Relaxed structures from a DFT study of interstitial Na at the I2 stacking fault on (0001) in CdS (P63mc)

They can include metastable forms and reference structures, such as a clean host or a free molecule. Learned potentials proposed many of the starting structures, and made any amorphous part.

A guest at one site (Cd96NaS96, charge +1), relaxed in r2SCAN:
193
Lattice="12.4917 -7.2121 0 0 14.4242 0 -2.082 -1.202 27.0713" pbc="T T T"
Cd 6.251 -3.61 0.003
Cd 10.415 -3.61 0.004
Cd 0.005 -0.004 0.004
Cd 4.168 -0.004 0.005
Cd 8.333 -0.004 0
Cd 2.086 3.602 0.005
Cd 6.251 3.602 0.001
Cd 10.415 3.603 0.003
Cd 0.005 7.208 0.003
Cd 4.169 7.209 0
Cd 8.333 7.208 0.003
Cd 2.087 10.815 0.004
S 6.25 -3.609 2.548
S 10.416 -3.61 2.549
S 8.332 -0.004 2.546
S 6.25 3.602 2.547
S 10.415 3.603 2.548
S 0.005 7.208 2.548
S 4.168 7.208 2.546
S 8.333 7.208 2.548
S 2.087 10.816 2.549
S 0.005 -0.003 2.551
S 4.168 -0.003 2.551
S 2.087 3.602 2.551
Cd 10.414 -6.014 3.374
Cd 4.169 -2.408 3.375
Cd 8.333 -2.408 3.37
Cd 2.087 1.198 3.378
Cd 6.251 1.198 3.373
Cd 10.414 1.198 3.369
Cd 0.005 4.805 3.375
Cd 4.169 4.805 3.373
Cd 8.332 4.804 3.37
Cd 2.087 8.411 3.37
Cd 6.25 8.41 3.369
Cd 0.004 12.017 3.374
S 10.413 -6.014 5.926
S 4.169 -2.409 5.926
S 8.334 -2.408 5.921
S 2.087 1.198 5.932
S 6.252 1.198 5.925
S 10.414 1.198 5.92
S 0.004 4.806 5.926
S 4.169 4.806 5.925
S 8.331 4.804 5.921
S 2.087 8.412 5.921
S 6.25 8.411 5.92
S 0.003 12.015 5.926
Cd 6.254 -3.611 6.739
Cd 10.413 -3.609 6.743
Cd 0.001 -0.005 6.741
Cd 4.172 -0.005 6.74
Cd 8.335 -0.005 6.739
Cd 2.087 3.607 6.74
Cd 6.251 3.603 6.743
Cd 10.411 3.601 6.739
Cd 0.005 7.213 6.739
Cd 4.168 7.212 6.739
Cd 8.329 7.206 6.739
Cd 2.086 10.814 6.743
S 6.26 -3.613 9.295
S 10.416 -3.611 9.3
S -0.002 -0.007 9.302
S 4.175 -0.007 9.301
S 8.34 -0.01 9.295
S 2.086 3.611 9.301
S 6.248 3.601 9.3
S 10.404 3.599 9.295
S 0.006 7.219 9.295
S 4.166 7.219 9.295
S 8.324 7.202 9.295
S 2.086 10.818 9.3
Cd 10.4 -6.016 10.099
Cd 4.177 -2.418 10.099
Cd 8.335 -2.409 10.12
Cd 2.086 1.199 10.057
Cd 6.264 1.196 10.099
Cd 10.414 1.199 10.118
Cd 0 4.818 10.099
Cd 4.172 4.818 10.099
Cd 8.329 4.803 10.12
Cd 2.086 8.415 10.12
Cd 6.25 8.411 10.118
Cd -0.005 12.007 10.099
S 10.38 -6.029 12.664
S 4.199 -2.429 12.664
S 8.338 -2.411 12.678
S 2.086 1.199 12.653
S 6.284 1.183 12.664
S 10.414 1.199 12.675
S 0.001 4.842 12.664
S 4.171 4.842 12.664
S 8.326 4.801 12.678
S 2.086 8.418 12.678
S 6.25 8.411 12.675
S -0.027 11.995 12.664
Cd 2.086 -1.323 13.431
Cd -0.098 2.46 13.431
Cd 4.27 2.46 13.431
Cd 8.313 -4.805 13.518
Cd 6.263 -1.213 13.513
Cd 10.4 -1.192 13.518
Cd 8.351 2.407 13.518
Cd 2.086 6.022 13.513
Cd 6.265 6.02 13.518
Cd 10.401 5.999 13.513
Cd 0 9.594 13.518
Cd 4.172 9.594 13.518
Na 2.086 1.199 15.226
S 8.336 -4.822 16.068
S 2.086 -1.228 16.082
S 6.287 -1.227 16.064
S 10.425 -1.203 16.068
S -0.016 2.412 16.082
S 4.188 2.412 16.082
S 8.328 2.39 16.068
S 6.239 6.009 16.068
S 10.376 5.985 16.063
S 2.086 6.05 16.064
S -0.003 9.621 16.068
S 4.175 9.621 16.068
Cd 6.262 -3.627 16.931
Cd 10.369 -3.583 16.941
Cd 8.353 -0.005 16.931
Cd 6.295 3.629 16.941
Cd 10.402 3.585 16.931
Cd -0.006 7.228 16.931
Cd 4.178 7.228 16.931
Cd 8.31 7.208 16.931
Cd 2.086 10.763 16.941
Cd -0.102 -0.065 17.008
Cd 4.274 -0.065 17.008
Cd 2.086 3.725 17.008
S 6.251 -3.61 19.469
S 10.41 -3.607 19.472
S -0.001 -0.007 19.511
S 4.174 -0.007 19.511
S 8.333 -0.004 19.469
S 2.086 3.609 19.511
S 6.254 3.605 19.472
S 10.413 3.602 19.468
S 0.004 7.209 19.469
S 4.168 7.209 19.469
S 8.331 7.208 19.468
S 2.086 10.81 19.472
Cd 8.328 -4.815 20.32
Cd 2.086 -1.222 20.333
Cd 6.27 -1.217 20.336
Cd 10.415 -1.201 20.32
Cd -0.01 2.409 20.333
Cd 4.183 2.409 20.333
Cd 8.336 2.397 20.32
Cd 2.086 6.03 20.336
Cd 6.249 6.012 20.32
Cd 10.394 5.995 20.336
Cd 0 9.611 20.32
Cd 4.173 9.611 20.32
S 8.333 -4.813 22.857
S 2.086 -1.207 22.865
S 6.254 -1.208 22.868
S 10.416 -1.206 22.857
S 0.004 2.401 22.866
S 4.17 2.401 22.865
S 8.332 2.4 22.857
S 2.087 6.01 22.868
S 6.25 6.006 22.857
S 10.411 6.005 22.868
S 0.004 9.613 22.857
S 4.169 9.613 22.857
Cd 6.252 -3.614 23.702
Cd 10.411 -3.608 23.702
Cd 0.003 -0.005 23.703
Cd 4.17 -0.005 23.702
Cd 8.337 -0.002 23.702
Cd 2.087 3.604 23.702
Cd 6.254 3.604 23.701
Cd 10.414 3.598 23.702
Cd 0.002 7.211 23.702
Cd 4.172 7.211 23.701
Cd 8.329 7.21 23.702
Cd 2.087 10.811 23.702
S 6.251 -3.611 26.242
S 10.415 -3.61 26.242
S 0.005 -0.004 26.243
S 4.168 -0.004 26.242
S 8.333 -0.003 26.242
S 2.086 3.602 26.242
S 6.251 3.602 26.241
S 10.415 3.602 26.242
S 0.004 7.209 26.242
S 4.17 7.209 26.242
S 8.333 7.208 26.242
S 2.087 10.814 26.242

A guest at one site (Cd96NaS96, charge +1), relaxed in r2SCAN:
193
Lattice="12.4917 -7.2121 0 0 14.4242 0 -2.082 -1.202 27.0713" pbc="T T T"
Cd 2.087 3.602 0.001
S 6.251 -3.61 2.536
S 10.414 -3.609 2.543
S 0.005 -0.004 2.543
S 4.169 -0.004 2.543
S 8.334 -0.004 2.536
S 6.251 3.603 2.543
S 10.415 3.602 2.536
S 0.004 7.209 2.543
S 4.169 7.209 2.543
S 8.331 7.208 2.535
S 2.087 10.816 2.536
S 2.087 3.602 2.556
Cd 10.411 -6.016 3.354
Cd 4.169 -2.411 3.356
Cd 8.33 -2.406 3.357
Cd 2.087 1.193 3.363
Cd 6.254 1.197 3.354
Cd 10.412 1.2 3.356
Cd 0.001 4.807 3.363
Cd 4.173 4.807 3.363
Cd 8.335 4.806 3.356
Cd 2.087 8.414 3.354
Cd 6.253 8.412 3.356
Cd 0.004 12.013 3.357
S 10.409 -6.016 5.911
S 4.168 -2.414 5.911
S 8.326 -2.404 5.912
S 2.086 1.188 5.926
S 6.255 1.196 5.911
S 10.408 1.202 5.911
S -0.005 4.81 5.926
S 4.178 4.81 5.925
S 8.338 4.808 5.912
S 2.086 8.417 5.911
S 6.256 8.414 5.911
S 0.004 12.01 5.912
Cd 6.25 -3.609 6.736
Cd 10.399 -3.615 6.718
Cd -0.009 -0.013 6.718
Cd 4.181 -0.013 6.718
Cd 8.335 -0.005 6.738
Cd 2.086 3.603 6.674
Cd 6.265 3.597 6.718
Cd 10.414 3.603 6.736
Cd 0.002 7.225 6.718
Cd 4.171 7.225 6.718
Cd 8.329 7.207 6.738
Cd 2.086 10.818 6.738
S 6.25 -3.609 9.293
S 10.379 -3.626 9.282
S -0.028 -0.024 9.282
S 4.2 -0.024 9.282
S 8.339 -0.007 9.295
S 2.086 3.603 9.268
S 6.284 3.586 9.282
S 10.414 3.603 9.293
S 0.001 7.248 9.282
S 4.17 7.248 9.282
S 8.325 7.205 9.295
S 2.086 10.823 9.295
Cd 2.086 1.083 10.04
Cd -0.097 4.863 10.04
Cd 4.268 4.863 10.041
Cd 10.399 -6.021 10.127
Cd 4.172 -2.426 10.132
Cd 8.313 -2.401 10.132
Cd 6.264 1.191 10.128
Cd 10.399 1.212 10.132
Cd 8.35 4.811 10.132
Cd 2.086 8.428 10.128
Cd 6.264 8.424 10.132
Cd 0 11.998 10.132
Na 2.085 3.603 11.839
S 10.375 -6.035 12.678
S 4.174 -2.399 12.682
S 8.336 -2.417 12.682
S 2.085 1.176 12.694
S 6.288 1.177 12.678
S 10.424 1.2 12.682
S -0.016 4.817 12.694
S 4.187 4.817 12.694
S 8.327 4.795 12.682
S 6.239 8.412 12.682
S 2.086 8.455 12.678
S -0.003 12.026 12.682
Cd 8.31 -4.811 13.543
Cd 6.261 -1.224 13.543
Cd 8.354 2.401 13.543
Cd 10.403 5.988 13.543
Cd -0.007 9.632 13.543
Cd 4.179 9.632 13.543
Cd 2.086 -1.256 13.555
Cd 10.369 -1.179 13.555
Cd -0.102 2.34 13.618
Cd 4.273 2.34 13.618
Cd 6.294 6.032 13.555
Cd 2.085 6.129 13.618
S 8.328 -4.813 16.081
S 2.086 -1.203 16.086
S 6.253 -1.207 16.082
S 10.416 -1.206 16.086
S -0.003 2.397 16.122
S 4.174 2.397 16.122
S 8.335 2.399 16.082
S 2.086 6.015 16.122
S 6.248 6.006 16.087
S 10.41 6.006 16.081
S 0.004 9.617 16.082
S 4.167 9.617 16.082
Cd 6.25 -3.609 16.936
Cd 10.393 -3.604 16.949
Cd -0.002 -0.023 16.949
Cd 4.174 -0.023 16.949
Cd 8.331 -0.003 16.937
Cd 2.085 3.603 16.947
Cd 6.27 3.608 16.949
Cd 10.413 3.603 16.936
Cd -0.011 7.224 16.949
Cd 4.182 7.224 16.949
Cd 8.333 7.21 16.937
Cd 2.086 10.814 16.937
S 6.251 -3.61 19.473
S 10.412 -3.609 19.482
S 0.005 -0.006 19.482
S 4.169 -0.006 19.482
S 8.332 -0.004 19.473
S 2.086 3.602 19.48
S 6.253 3.604 19.482
S 10.414 3.603 19.473
S 0.002 7.21 19.482
S 4.171 7.21 19.482
S 8.333 7.209 19.473
S 2.086 10.814 19.474
Cd 8.33 -4.813 20.318
Cd 2.086 -1.209 20.321
Cd 6.253 -1.208 20.318
Cd 10.411 -1.204 20.321
Cd 0.003 2.399 20.318
Cd 4.17 2.399 20.317
Cd 8.336 2.399 20.317
Cd 2.087 6.008 20.317
Cd 6.254 6.008 20.32
Cd 10.412 6.005 20.318
Cd 0.004 9.616 20.318
Cd 4.169 9.616 20.317
S 8.334 -4.812 22.858
S 2.086 -1.206 22.86
S 6.251 -1.206 22.858
S 10.415 -1.207 22.861
S 0.005 2.4 22.859
S 4.168 2.4 22.858
S 8.334 2.399 22.857
S 2.087 6.005 22.858
S 6.252 6.007 22.86
S 10.415 6.007 22.858
S 0.005 9.612 22.858
S 4.169 9.613 22.857
Cd 6.252 -3.61 23.69
Cd 10.415 -3.611 23.693
Cd 0.005 -0.003 23.693
Cd 4.169 -0.004 23.69
Cd 8.333 -0.004 23.69
Cd 2.086 3.602 23.693
Cd 6.251 3.601 23.688
Cd 10.415 3.603 23.69
Cd 0.006 7.208 23.69
Cd 4.168 7.209 23.688
Cd 8.334 7.209 23.693
Cd 2.087 10.814 23.69
S 6.252 -3.611 26.235
S 10.417 -3.611 26.24
S 0.005 -0.002 26.24
S 4.168 -0.003 26.236
S 8.334 -0.004 26.236
S 2.085 3.601 26.24
S 6.25 3.601 26.234
S 10.415 3.603 26.235
S 0.005 7.207 26.236
S 4.168 7.208 26.234
S 8.334 7.209 26.238
S 2.087 10.815 26.236
Cd 8.333 -4.811 27.063
Cd -2.076 -1.206 27.063
Cd 2.087 -1.206 27.062
Cd 6.251 -1.206 27.057
Cd 4.169 2.4 27.062
Cd 8.333 2.4 27.057
Cd -2.077 6.006 27.062
Cd 2.087 6.006 27.062
Cd 6.25 6.006 27.056
Cd 0.005 9.612 27.057
Cd 4.169 9.612 27.057
